Relaxed point defects in IrSb2C3O3F13 (P-1)

Each is one defect in a periodic cell, named by the atoms that it adds and removes. Nearby atoms may have rearranged, and its site needn't be the most stable one. Unless it was free, the lattice is the bulk crystal's, which may come from another functional.

O in place of one Sb atom (C12F52Ir4O13Sb7, charge -1), loosely relaxed in r2SCAN+rVV10:
88
Lattice="-1.9718 4.9898 -9.3678 8.1677 -8.5739 -0.0744 -8.4018 -8.4841 0.3085" pbc="T T T"
O 4.366 -5.028 -9.257
F 0.71 -7.658 -9.21
F -4.74 0.614 -9.238
F -0.285 0.675 -8.932
F 2.816 -2.336 -8.613
F -5.433 -1.801 -8.518
F -2.951 -9.887 -8.426
C -0.063 -1.933 -8.363
F -2.762 -0.979 -8.416
C -0.055 -10.209 -8.226
Sb -4.616 -9.312 -7.76
Sb -4.418 -0.448 -7.698
C -0.559 0.686 -7.584
O -1.402 -6.991 -7.362
F 2.057 -0.152 -7.342
F -3.915 -7.686 -7.174
F 2.533 -4.635 -7.168
F -5.554 -4.182 -7.154
F -0.111 -4.257 -7.113
F -8.199 -4.024 -7.058
O -1.146 1.591 -7.096
F 1.975 -8.475 -6.991
C -0.804 -7.888 -7.01
F -3.787 1.113 -6.898
Ir 0.236 -0.906 -6.712
Ir 0.178 -9.368 -6.439
F -4.33 -10.1 -6.077
F -4.19 -1.48 -6.148
F -6.918 -6.231 -5.986
F -1.383 -1.683 -6.019
F 0.922 -6.403 -5.861
F -1.388 -10.352 -5.849
Sb 1.24 -4.542 -5.823
Sb -6.836 -4.369 -5.805
O 5.383 -4.195 -5.819
F 1.355 -10.922 -5.73
F 1.396 -2.594 -5.73
O -2.79 -3.917 -5.474
C 0.474 0.103 -5.025
F -2.176 -7.83 -4.669
C 0.417 -8.582 -4.612
F -2.186 0.609 -4.619
F 0.029 -12.919 -4.511
C -2.823 -12.132 -4.544
F 3.297 -7.795 -4.502
F -4.842 -7.546 -4.539
F 2.574 -4.714 -4.523
F -5.459 -4.354 -4.538
F -0.097 -4.414 -4.477
C -2.582 -3.471 -4.46
O -7.777 -7.815 -3.749
O 0.591 -8.128 -3.595
F 4.995 -5.845 -3.4
F -3.685 -9.587 -3.322
Sb 4.745 -7.704 -3.313
Sb -3.45 -7.608 -3.29
F -3.108 -5.752 -3.298
F -0.759 -1.714 -3.222
F -3.541 -1.154 -3.183
F -0.977 -10.311 -3.111
F 2.053 -10.66 -2.982
Ir -2.587 -11.245 -2.627
Ir -2.306 -2.714 -2.625
F 1.468 -3.429 -2.535
F -4.351 -11.94 -2.269
F 1.669 -13.225 -2.153
F -6.334 -9.729 -2.17
C -1.292 -4.199 -2.117
F -4.081 -3.646 -2.087
C -1.62 -12.698 -2.02
F -2.105 -7.921 -2.013
F 6.119 -7.944 -2.037
F 3.509 -7.625 -1.913
F -4.712 -7.497 -1.917
O -0.682 -5.097 -1.782
O -0.973 -13.574 -1.689
O 1.823 -2.304 -1.604
Sb 2.314 -11.638 -1.401
C -2.042 -1.902 -0.823
F 0.666 -11.091 -0.713
C -2.689 -10.456 -0.723
F 3.331 -10.236 -0.664
F -3.942 -10.052 -0.437
F 0.885 -1.531 -0.222
F -3.154 -13.455 0.003
O -1.787 -10.333 0.041
O 1.644 -7.48 0.057
O -6.447 -7.056 0.193

Ir in place of one F atom (C12F51Ir5O12Sb8, charge +2), loosely relaxed in r2SCAN+rVV10:
88
Lattice="-1.9718 4.9898 -9.3678 8.1677 -8.5739 -0.0744 -8.4018 -8.4841 0.3085" pbc="T T T"
O -4.03 -5.083 -9.119
F -4.942 0.723 -9.072
F 0.619 -7.219 -8.922
F -5.207 -2.136 -8.509
F 2.962 -1.979 -8.539
C -0.031 -1.533 -8.509
C -0.173 -9.964 -8.343
F -2.813 -9.34 -8.198
F -2.895 -0.704 -8.03
Sb -4.552 -8.928 -7.587
Ir 2.178 -7.305 -7.563
F 2.338 -5.05 -7.614
F -0.092 -4.36 -7.289
Sb -4.617 -0.813 -7.349
O -1.308 1.647 -7.333
O -1.539 -6.768 -7.095
F -5.618 -4.412 -7.078
F -8.259 -4.026 -7.066
C -0.7 0.722 -7.081
F -6.367 -8.355 -6.906
C -0.945 -7.714 -6.89
F -4.044 -7.271 -6.897
F 3.944 -7.27 -6.667
Ir 0.283 -0.809 -6.675
Ir 0.167 -9.177 -6.543
F 1.506 -2.501 -6.238
Sb 1.308 -4.424 -6.061
F -1.202 -1.914 -6.114
F -4.29 -9.823 -5.956
F -6.685 -2.178 -6.05
F -1.247 -10.331 -5.89
F 1.242 -6.43 -5.925
Sb -6.929 -4.26 -5.76
F -4.115 -1.704 -5.804
F -7.256 -6.102 -5.58
O -2.839 -12.436 -5.473
O -2.769 -4.172 -5.408
F 2.883 -4.435 -5.092
F -2.334 0.428 -4.883
C 0.569 -0.116 -4.817
C 0.415 -8.518 -4.669
F 0.127 -4.406 -4.628
F 0.005 -12.419 -4.473
F -2.29 -7.822 -4.531
F -5.554 -4.114 -4.487
C -2.715 -11.987 -4.445
F 3.204 -7.935 -4.377
C -2.674 -3.679 -4.398
F -4.969 -7.62 -4.311
O 0.726 0.33 -3.794
F 5.053 -5.921 -3.708
O 0.522 -8.102 -3.627
Sb 4.815 -7.759 -3.409
F -0.792 -1.956 -3.399
F 2.044 -2.281 -3.318
F -3.527 -1.191 -3.178
F -0.964 -10.255 -3.093
F -3.7 -9.661 -3.147
Sb -3.534 -7.657 -3.111
F -3.283 -5.78 -3.094
F 1.955 -10.499 -3.032
Ir -2.526 -11.279 -2.589
Ir -2.352 -2.794 -2.627
F 6.361 -7.987 -2.361
F 1.711 -4.787 -2.449
F 4.091 -3.746 -2.405
C -1.55 -12.8 -2.112
C -1.414 -4.306 -2.035
F -2.125 -7.94 -1.891
F 3.805 -7.536 -1.856
F -4.191 -3.511 -1.904
O -0.953 -13.724 -1.831
F 1.623 -13.053 -1.818
F -4.73 -7.603 -1.676
Sb 2.306 -3.182 -1.685
O -0.876 -5.22 -1.631
Sb 2.222 -11.348 -1.404
F 0.598 -2.703 -1.031
C -1.932 -1.842 -0.932
C -2.289 -10.511 -0.764
F 3.24 -9.961 -0.675
F 0.598 -10.858 -0.627
F -5.171 -10.211 -0.643
O 1.669 -6.988 -0.132
F 2.627 -4.155 -0.088
O 6.474 -9.886 -0.038
F -2.983 -13.061 0.144
O -6.616 -6.861 0.11

Ir in place of one F atom (C12F51Ir5O12Sb8, charge -2), loosely relaxed in r2SCAN+rVV10:
88
Lattice="-1.9718 4.9898 -9.3678 8.1677 -8.5739 -0.0744 -8.4018 -8.4841 0.3085" pbc="T T T"
F 0.76 -7.289 -9.244
F 0.788 1.251 -9.168
F -4.647 -6.533 -9.1
O 0.098 -2.397 -8.999
F -5.473 -2.105 -8.494
F -2.763 -1.236 -8.443
C -0.167 -10.243 -8.274
F -2.579 -9.374 -8.101
C -0.047 -1.756 -8.056
Sb -4.452 -0.693 -7.799
Sb -4.502 -9.194 -7.661
F 2.33 -4.026 -7.399
O -1.36 -6.939 -7.26
O -1.275 1.643 -7.316
F 1.956 -8.593 -7.164
F -5.715 -4.555 -7.157
F -3.769 0.909 -7.122
C -0.819 -7.9 -6.989
F -0.251 -4.264 -7.038
F -8.349 -4.216 -7.023
C -0.769 0.702 -6.927
F -4.038 -7.581 -6.78
F 1.924 -0.243 -6.828
Ir 0.17 -9.414 -6.493
Ir 0.076 -0.837 -6.329
F 1.316 -6.318 -6.232
F -4.266 -1.616 -6.183
F -4.228 -10.232 -6.078
Sb 1.256 -4.467 -5.915
F -1.351 -10.391 -5.814
Sb -6.956 -4.455 -5.769
F -6.82 -2.449 -5.846
F -1.598 -1.71 -5.803
F -7.21 -6.313 -5.66
O 5.494 -4.161 -5.675
O -2.786 -4.112 -5.588
F 1.102 -2.516 -5.58
F 2.732 -4.457 -4.774
C 0.478 -8.589 -4.699
F -2.287 -7.897 -4.674
F 3.447 -7.749 -4.623
F -5.527 -4.387 -4.553
C -2.558 -3.633 -4.592
F -2.141 0.712 -4.612
F 0.043 -4.74 -4.489
C 0.369 0.007 -4.538
F -0.025 -12.786 -4.44
C -2.77 -12.047 -4.415
F -4.983 -7.707 -4.292
O 0.647 -8.031 -3.733
F -3.378 -1.289 -3.478
F 5.161 -5.856 -3.391
F -3.267 -5.729 -3.431
F -0.564 -2.002 -3.388
O -7.733 -7.94 -3.283
F 1.875 -10.701 -3.2
Sb 4.787 -7.739 -3.226
Sb -3.458 -7.598 -3.213
F -0.891 -10.274 -3.096
F 2.173 -1.963 -3.072
F -3.592 -9.562 -3.026
Ir -2.242 -2.815 -2.786
Ir -2.464 -11.259 -2.535
F 6.431 -8.186 -2.21
C -1.332 -4.341 -2.18
F -4.147 -3.504 -2.168
F 1.619 -13.27 -2.096
F -1.949 -7.635 -2.104
F 1.639 -4.413 -2.138
C -1.567 -12.758 -1.976
F -4.297 -12.037 -1.893
O -0.779 -5.258 -1.803
F -4.576 -7.381 -1.728
O -1.014 -13.667 -1.556
Sb 2.205 -11.578 -1.561
Sb 2.405 -2.858 -1.434
Ir 3.313 -7.821 -1.229
F 3.12 -9.909 -0.971
F 3.713 -5.956 -0.969
C -2.011 -1.966 -1.015
F 0.558 -11.068 -0.81
F 0.723 -2.284 -0.781
C -2.207 -10.537 -0.632
F -5.042 -9.865 -0.474
O -1.773 -9.532 -0.195
O 6.261 -10.163 -0.027
F -2.849 -4.724 -0.026
O -6.551 -7.116 0.154

Ir in place of one F atom (C12F51Ir5O12Sb8, charge +1, atomic moments summing to 0.9 μB), loosely relaxed in r2SCAN+rVV10:
88
Lattice="-1.9718 4.9898 -9.3678 8.1677 -8.5739 -0.0744 -8.4018 -8.4841 0.3085" pbc="T T T"
F 0.532 -7.57 -9.183
F -5.103 0.468 -9.204
O -4.004 -5.077 -9.147
F 2.858 -1.769 -8.622
F -4.917 -2.308 -8.514
C 0.001 -1.501 -8.38
C -0.203 -9.966 -8.329
F -2.869 -9.273 -8.24
F -2.783 -0.635 -7.909
Ir 2.082 -7.411 -7.738
Sb -4.577 -8.819 -7.574
F 2.625 -4.321 -7.5
F 0.026 -4.101 -7.311
O -1.3 1.712 -7.34
O -1.479 -6.699 -7.19
Sb -4.506 -1.021 -7.204
F -5.715 -4.514 -7.104
C -0.712 0.785 -7.052
C -0.893 -7.645 -6.957
F -8.319 -4.022 -7.048
F 3.696 -6.793 -6.902
F -6.357 -8.234 -6.833
F -3.99 -7.218 -6.818
Ir 0.18 -9.107 -6.575
Ir 0.301 -0.713 -6.572
F 1.256 -6.25 -6.205
Sb 1.427 -4.275 -6.072
F -6.697 -2.18 -6.063
F -4.306 -9.81 -6.005
F 1.518 -2.312 -5.975
F -1.169 -1.816 -5.972
F -3.867 -2.227 -5.895
F -1.214 -10.305 -5.838
Sb -6.972 -4.227 -5.754
O -2.87 -12.451 -5.489
F -7.318 -6.064 -5.494
O -2.573 -4.469 -5.334
F 2.838 -4.381 -4.865
F -2.22 0.487 -4.88
C 0.487 -8.385 -4.755
F 3.332 -8.207 -4.738
F 0.168 -4.4 -4.691
C 0.532 0.018 -4.725
F -0.027 -12.387 -4.461
C -2.728 -12.009 -4.461
F -2.32 -7.78 -4.518
F -5.567 -4.078 -4.517
C -2.533 -3.866 -4.382
F -5.004 -7.642 -4.298
O 0.603 -7.947 -3.721
F 4.833 -6.016 -3.701
O 0.641 0.434 -3.683
Sb 4.742 -7.88 -3.515
F -0.716 -2.066 -3.279
F -3.428 -1.311 -3.329
F -3.7 -9.703 -3.206
F 2.067 -2.127 -3.17
F -0.961 -10.288 -3.079
Sb -3.567 -7.705 -3.097
F 2.034 -10.369 -2.978
F -3.352 -5.833 -2.986
Ir -2.536 -11.306 -2.604
Ir -2.324 -2.904 -2.627
F 1.603 -4.674 -2.395
F 4.061 -3.743 -2.411
F 6.167 -7.994 -2.294
F 1.455 -12.991 -2.106
C -1.605 -12.849 -2.12
F 3.499 -7.827 -2.125
F -4.241 -3.589 -2.08
F -2.156 -8.024 -1.892
C -1.44 -4.407 -1.942
O -1.069 -13.814 -1.85
F -4.788 -7.739 -1.681
Sb 2.318 -3.135 -1.604
Sb 2.22 -11.429 -1.461
O -0.903 -5.306 -1.504
F 0.662 -2.61 -0.871
C -2 -1.94 -0.921
C -2.284 -10.52 -0.78
F 0.641 -10.855 -0.641
F -5.051 -10.258 -0.521
F 3.342 -10.236 -0.535
F 2.657 -4.192 -0.065
O 6.417 -9.971 -0.038
O 1.717 -6.969 -0.002
O -6.659 -6.897 0.143
F -2.97 -12.849 0.198

Ir in place of one O atom (C12F52Ir5O11Sb8, charge +1), loosely relaxed in r2SCAN+rVV10:
88
Lattice="-1.9718 4.9898 -9.3678 8.1677 -8.5739 -0.0744 -8.4018 -8.4841 0.3085" pbc="T T T"
F 0.719 0.875 -9.31
F -4.888 -7.97 -9.077
O -3.852 -5.16 -9.116
Ir -7.694 -3.183 -9.092
F 2.962 -1.95 -8.575
F -5.011 -1.73 -8.516
F -2.518 -0.555 -8.356
C 0.031 -1.654 -8.312
F -2.813 -9.452 -8.226
C -7.903 -1.727 -8.246
Sb -4.265 -0.202 -7.717
Sb -4.495 -8.994 -7.526
O -1.351 -6.969 -7.452
F -8.127 -4.195 -7.355
F 2.505 -4.521 -7.316
O -1.137 1.708 -7.297
C -0.72 -7.871 -7.17
F -5.564 -4.448 -7.25
F -0.113 -4.131 -7.156
F 2.066 -8.345 -7.139
C -0.63 0.729 -7.024
F -3.771 1.431 -6.957
F -6.291 -8.448 -6.785
F -3.91 -7.405 -6.722
Ir 0.311 -9.319 -6.625
Ir 0.304 -0.809 -6.518
F -4.008 -1.182 -6.135
F -1.213 -10.371 -6.043
F -1.27 -1.781 -5.952
F -4.231 -9.932 -5.916
Sb 1.276 -4.425 -5.915
F -6.652 -2.382 -5.94
F 1.47 -2.418 -5.925
F 0.979 -6.28 -5.848
F -7.082 -6.19 -5.805
Sb -6.786 -4.345 -5.84
O 5.402 -3.946 -5.759
O -2.802 -3.988 -5.532
F -0.06 -12.674 -4.748
C 0.467 -8.559 -4.719
F 2.699 -4.397 -4.69
C 0.51 -0.018 -4.705
F -2.162 0.688 -4.737
F 3.296 -7.668 -4.607
F -5.413 -4.337 -4.587
F 0.029 -4.176 -4.511
C -2.636 -3.458 -4.549
C -2.894 -12.006 -4.412
F -2.368 -7.807 -4.275
F -5.14 -7.74 -4.207
O 0.549 -8.139 -3.675
F 5.012 -5.775 -3.529
F 4.58 -9.646 -3.379
O -7.767 -7.979 -3.404
Sb 4.743 -7.642 -3.422
F -0.812 -1.732 -3.257
F 1.829 -10.7 -3.164
F -1.112 -10.273 -3.209
F 1.995 -2.22 -3.073
F -3.873 -9.691 -3
Sb -3.73 -7.708 -3.001
F -3.634 -5.853 -2.878
Ir -2.418 -2.682 -2.727
Ir -2.599 -11.308 -2.551
F 1.579 -13.246 -2.325
F 6.145 -7.898 -2.185
F 1.628 -4.891 -2.247
C -1.506 -4.234 -2.225
F 4.031 -3.714 -2.193
F -4.226 -3.514 -2.196
C -1.584 -12.821 -2.13
F 3.543 -7.525 -1.997
O -0.996 -5.213 -1.959
O -0.979 -13.74 -1.859
Sb 2.131 -11.626 -1.555
F -5.23 -7.672 -1.64
Sb 2.216 -3.276 -1.551
F -2.587 -8.008 -1.549
F 0.402 -11.247 -0.902
C -2.15 -1.847 -0.927
F 2.966 -10.127 -0.803
F 0.562 -2.737 -0.839
C -2.182 -10.573 -0.749
F -5.297 -10.174 -0.454
F 2.587 -12.63 -0.019
O 6.238 -9.93 -0.011
O 1.778 -7.111 0.055
F -2.717 -4.234 0.068

Ir in place of one O atom (C12F52Ir5O11Sb8, charge +2, atomic moments summing to 0.9 μB), loosely relaxed in r2SCAN+rVV10:
88
Lattice="-1.9718 4.9898 -9.3678 8.1677 -8.5739 -0.0744 -8.4018 -8.4841 0.3085" pbc="T T T"
O -0.178 -2.133 -9.298
F 0.723 0.921 -9.257
F -4.856 -8.023 -9.027
O -3.849 -5.222 -9.035
Ir -7.663 -3.144 -9.029
F -5.202 -1.573 -8.599
F 3.014 -2.01 -8.521
F -2.6 -0.564 -8.405
C 0.307 -10.202 -8.268
C 0.043 -1.671 -8.294
F -2.767 -9.492 -8.177
Sb -4.312 -0.135 -7.744
O -1.335 -6.892 -7.586
F -5.948 -3.982 -7.629
Sb -4.461 -9.043 -7.475
C -0.712 -7.78 -7.258
F 2.489 -4.601 -7.273
F -8.361 -4.035 -7.324
O -1.135 1.689 -7.273
F 2.03 -8.233 -7.112
F -0.121 -4.131 -7.104
F 4.407 -7.129 -7.002
C -0.625 0.709 -7.004
F -6.26 -8.496 -6.741
F -3.863 -7.452 -6.677
Ir 0.294 -9.238 -6.641
Ir 0.311 -0.825 -6.499
F -6.941 -6.101 -6.224
F -4.117 -1.216 -6.224
F -1.222 -10.235 -5.985
F 1.397 -10.884 -5.901
F -4.194 -9.963 -5.855
Sb 1.273 -4.431 -5.872
Sb -6.862 -4.269 -5.945
F 1.488 -2.43 -5.911
F -1.288 -1.764 -5.945
F 0.886 -6.278 -5.774
O 5.414 -3.963 -5.699
O -2.698 -4.023 -5.545
F -5.309 -4.312 -4.948
F -0.064 -12.836 -4.764
C 0.456 -8.476 -4.677
F 2.703 -4.432 -4.654
C 0.512 -0.021 -4.693
F -2.181 0.739 -4.738
F 3.276 -7.679 -4.606
C -2.548 -3.475 -4.569
F 0.059 -4.13 -4.449
C -2.9 -12.044 -4.342
F -2.301 -7.873 -4.287
F -5.106 -7.764 -4.092
O 0.536 -8.129 -3.61
F 4.946 -5.782 -3.45
O -7.752 -7.949 -3.411
Sb 4.723 -7.658 -3.417
F -3.566 -1.09 -3.377
F 1.885 -10.653 -3.153
F -1.067 -10.365 -3.18
F -0.79 -1.705 -3.243
Sb -3.622 -7.73 -2.981
F 2.032 -2.219 -3.038
F -3.818 -9.697 -2.906
F -3.547 -5.875 -2.9
Ir -2.395 -2.678 -2.749
F -6.568 -4.677 -2.561
Ir -2.57 -11.354 -2.485
F -4.209 -3.558 -2.293
F 6.136 -7.916 -2.192
F 1.65 -4.912 -2.199
C -1.48 -4.211 -2.204
C -1.582 -12.889 -2.08
F 4.043 -3.693 -2.093
F 3.524 -7.639 -1.985
O -0.981 -5.188 -1.906
O -0.972 -13.812 -1.83
Sb 2.14 -11.747 -1.645
F -2.48 -7.998 -1.527
F -5.095 -7.611 -1.507
Sb 2.207 -3.28 -1.517
F 0.409 -11.422 -0.972
C -2.189 -1.812 -0.954
F 0.546 -2.736 -0.83
C -2.14 -10.633 -0.682
F 2.966 -10.374 -0.681
F -5.376 -10.112 -0.397
F 2.505 -12.968 -0.227
O 6.181 -9.877 -0.043
F -2.768 -4.112 0.082

C in place of one O atom (C13F52Ir4O11Sb8, charge -2), loosely relaxed in r2SCAN+rVV10:
88
Lattice="-1.9718 4.9898 -9.3678 8.1677 -8.5739 -0.0744 -8.4018 -8.4841 0.3085" pbc="T T T"
O -0.251 -2.027 -9.311
F 0.721 0.856 -9.327
O -3.914 -5.045 -9.073
F 2.688 -1.854 -8.641
F -5.23 -1.897 -8.496
F -3.042 -9.767 -8.394
C -0.229 -10.061 -8.256
C 0.001 -1.589 -8.301
F -2.688 -0.795 -8.335
Sb -4.436 -0.383 -7.721
Sb -4.566 -9.037 -7.576
O -1.266 1.653 -7.382
F 2.764 -4.291 -7.286
F 0.158 -4.009 -7.297
F 1.95 -8.442 -7.162
C -1.366 -6.577 -7.158
F -5.81 -4.709 -7.183
C -0.688 0.733 -7.052
F -8.401 -4.215 -6.994
F -3.856 1.25 -6.997
C -0.853 -7.712 -6.937
F -6.286 -8.376 -6.766
F -3.835 -7.508 -6.801
Ir 0.118 -9.334 -6.485
Ir 0.279 -0.77 -6.514
F -4.134 -1.317 -6.119
F -4.326 -10.077 -6.023
Sb 1.439 -4.352 -5.962
F 1.464 -6.213 -5.887
F -6.699 -2.497 -5.868
F 1.475 -2.335 -5.858
F -1.289 -1.8 -5.92
F -1.406 -10.349 -5.83
Sb -6.984 -4.407 -5.755
O 5.502 -4.042 -5.659
F -7.34 -6.259 -5.556
O -2.843 -4.024 -5.587
C 0.385 -8.506 -4.72
F 2.806 -4.2 -4.674
C 0.527 0.005 -4.693
F -2.126 0.686 -4.701
F 3.344 -7.744 -4.572
F -5.528 -4.484 -4.571
F 0.092 -4.258 -4.633
C -2.63 -3.54 -4.591
F -2.329 -8.001 -4.48
F -0.062 -12.676 -4.425
C -2.741 -12.025 -4.353
F -5.014 -7.776 -4.331
O 0.524 -7.966 -3.732
O -7.717 -8.028 -3.361
Sb 4.778 -7.72 -3.378
F 5.021 -5.852 -3.432
F -0.767 -1.811 -3.286
F -3.516 -1.145 -3.318
F -3.321 -5.83 -3.247
F 1.982 -10.641 -3.102
F -0.953 -10.262 -3.097
Sb -3.578 -7.694 -3.124
F 2.043 -2.09 -3.057
F -3.73 -9.705 -3.027
Ir -2.358 -2.793 -2.75
Ir -2.485 -11.279 -2.513
F 1.688 -4.691 -2.285
C -1.428 -4.334 -2.252
F 1.548 -13.175 -2.213
F 4.097 -3.675 -2.25
F -4.188 -3.613 -2.225
F 6.177 -7.983 -2.14
C -1.514 -12.802 -2.033
F 3.57 -7.629 -1.958
O -0.862 -5.27 -1.948
F -2.216 -7.907 -1.829
O -0.955 -13.748 -1.749
F -4.826 -7.574 -1.736
Sb 2.225 -11.583 -1.49
Sb 2.324 -3.111 -1.51
F 0.536 -11.042 -0.868
C -2.098 -2 -0.949
F 3.228 -10.136 -0.812
F 0.619 -2.66 -0.832
C -2.185 -10.497 -0.704
F -5.137 -10.168 -0.424
F 2.717 -12.572 0.023
O 6.285 -10.105 -0.02
F -2.761 -4.427 0.021
F -2.923 -12.961 0.236
O -6.659 -6.901 0.16

C in place of one O atom (C13F52Ir4O11Sb8, charge -1, atomic moments summing to 0.6 μB), loosely relaxed in r2SCAN+rVV10:
88
Lattice="-1.9718 4.9898 -9.3678 8.1677 -8.5739 -0.0744 -8.4018 -8.4841 0.3085" pbc="T T T"
O 4.314 -5.12 -9.376
F 0.73 0.891 -9.305
F -4.896 -7.953 -9.084
O -3.922 -5.014 -9.077
F 2.716 -1.855 -8.612
F -5.248 -1.942 -8.467
C -0.223 -10.081 -8.277
F -2.999 -9.713 -8.339
C 0.051 -1.592 -8.32
F -2.687 -0.839 -8.35
Sb -4.428 -0.426 -7.727
Sb -4.555 -9.028 -7.555
O -1.266 1.632 -7.371
F 2.762 -4.314 -7.286
F 0.143 -4.029 -7.301
C -1.42 -6.667 -7.223
F -5.815 -4.695 -7.171
F 1.944 -8.487 -7.141
F -8.403 -4.199 -6.993
C -0.666 0.724 -7.049
F -3.869 1.216 -7.02
C -0.904 -7.804 -6.928
F -6.285 -8.356 -6.753
F -3.819 -7.5 -6.773
Ir 0.144 -9.353 -6.489
Ir 0.325 -0.772 -6.525
F -4.123 -1.339 -6.114
F -4.326 -10.042 -5.991
F 1.349 -6.234 -5.969
Sb 1.431 -4.369 -5.971
F -1.238 -1.776 -5.967
F -6.721 -2.467 -5.886
F 1.497 -2.347 -5.877
F -1.384 -10.358 -5.843
Sb -6.997 -4.396 -5.747
O 5.49 -4.027 -5.657
O -2.827 -3.998 -5.598
F -7.35 -6.248 -5.541
C 0.405 -8.527 -4.71
F 2.785 -4.28 -4.671
C 0.55 -0.016 -4.687
F -2.12 0.656 -4.712
F 3.355 -7.731 -4.585
F -5.535 -4.43 -4.571
F 0.082 -4.256 -4.647
C -2.646 -3.536 -4.586
F -2.324 -8 -4.49
F -0.063 -12.644 -4.42
C -2.758 -12.027 -4.342
F -5.01 -7.767 -4.341
O 0.545 -7.994 -3.722
O -7.707 -8.055 -3.352
Sb 4.789 -7.716 -3.389
F 5.06 -5.852 -3.444
F -3.31 -5.827 -3.282
F -0.798 -1.829 -3.298
F -3.525 -1.148 -3.319
F 1.997 -10.613 -3.1
F -0.975 -10.257 -3.103
Sb -3.576 -7.687 -3.134
F 2.045 -2.119 -3.078
F -3.742 -9.695 -3.035
Ir -2.39 -2.789 -2.743
Ir -2.504 -11.268 -2.507
F 1.693 -4.695 -2.25
C -1.44 -4.323 -2.251
F 1.545 -13.143 -2.198
F 4.102 -3.679 -2.236
F -4.194 -3.621 -2.2
F 6.184 -7.998 -2.15
C -1.521 -12.779 -2.013
F 3.578 -7.618 -1.972
O -0.867 -5.256 -1.953
F -2.215 -7.902 -1.843
O -0.954 -13.713 -1.707
F -4.821 -7.542 -1.747
Sb 2.223 -11.551 -1.485
Sb 2.323 -3.101 -1.505
F 0.548 -10.982 -0.857
C -2.105 -1.993 -0.941
F 3.254 -10.128 -0.803
F 0.624 -2.636 -0.83
C -2.198 -10.463 -0.708
F -5.132 -10.145 -0.451
O 1.765 -7.013 0.038
F -2.8 -4.487 0.019
F 2.669 -12.527 0.057
O -6.664 -6.911 0.141

Sb in place of one O atom (C12F52Ir4O11Sb9, charge +1), loosely relaxed in r2SCAN+rVV10:
88
Lattice="-1.9718 4.9898 -9.3678 8.1677 -8.5739 -0.0744 -8.4018 -8.4841 0.3085" pbc="T T T"
O 4.493 -4.918 -9.259
F -4.779 -8.006 -9.094
F 0.787 -6.842 -8.808
F 2.726 -2.031 -8.784
C -0.005 -1.563 -8.533
F -2.766 -1.089 -8.461
F -2.95 -9.882 -8.397
C -0.087 -10.106 -8.265
F -5.415 -2.049 -8.327
Sb -4.56 -9.245 -7.693
Sb -4.413 -0.582 -7.708
F 2.45 -4.663 -7.456
O -1.163 1.691 -7.405
Sb -1.949 -6.228 -7.194
F -0.162 -4.693 -7.206
F -8.088 -4.14 -7.082
C -0.596 0.748 -7.131
F -3.747 1.049 -7.079
F 2.004 -8.561 -6.946
F -6.208 -8.444 -6.904
C -0.765 -7.83 -6.945
F -3.558 -7.789 -6.837
F -5.447 -4.559 -6.787
Ir 0.331 -0.824 -6.707
Ir 0.162 -9.322 -6.454
F 1.377 -2.575 -6.275
F -1.229 -1.819 -6.16
F -4.387 -10.171 -6.081
F -4.072 -1.468 -6.091
Sb 1.358 -4.538 -5.958
F -1.361 -10.347 -5.903
O 5.496 -4.02 -5.875
F 1.402 -10.973 -5.756
F 1.225 -6.383 -5.69
F -7.201 -6.247 -5.598
Sb -6.913 -4.38 -5.628
O -2.989 -3.889 -5.348
F 2.82 -4.293 -4.831
C 0.599 -0.142 -4.843
F -2.083 0.486 -4.761
F 3.404 -7.763 -4.653
F 0.037 -4.192 -4.664
C 0.396 -8.56 -4.596
F -0.188 -12.729 -4.491
C -2.762 -12.043 -4.547
F -2.271 -7.712 -4.453
F -4.92 -7.61 -4.527
C -2.815 -3.44 -4.327
F -5.712 -4.358 -4.187
F 5.218 -5.821 -3.772
O 0.764 0.292 -3.816
O 0.557 -8.095 -3.583
Sb 4.851 -7.647 -3.476
F -3.734 -9.659 -3.327
F -0.872 -1.808 -3.274
F -1.012 -10.25 -3.221
F 4.591 -9.628 -3.225
F 2.028 -2.172 -3.222
Sb -3.645 -7.651 -3.147
F -3.446 -5.774 -3.056
F 1.913 -10.449 -2.844
Ir -2.576 -11.264 -2.704
Ir -2.442 -2.679 -2.542
F 1.646 -4.741 -2.42
F 4.072 -3.748 -2.448
C -1.576 -12.759 -2.176
F 6.221 -7.863 -2.193
F 3.646 -7.266 -2.096
C -1.495 -4.225 -2.07
F -5.013 -7.738 -1.888
F -4.25 -3.423 -1.852
O -0.974 -13.657 -1.831
F -2.345 -7.976 -1.825
O -0.918 -5.172 -1.831
Sb 2.312 -3.171 -1.658
F 1.423 -12.737 -1.484
Sb 2.296 -11.121 -1.142
C -2.395 -10.448 -0.909
F 0.652 -2.68 -0.916
C -2.002 -1.809 -0.794
F 3.425 -9.675 -0.748
F -5.084 -10.246 -0.608
F 0.741 -10.32 -0.394
O 1.712 -7.038 -0.15
F 2.745 -4.188 -0.111
O -2.222 -10.014 0.12
F -2.961 -4.646 0.092
O -6.503 -6.945 0.155
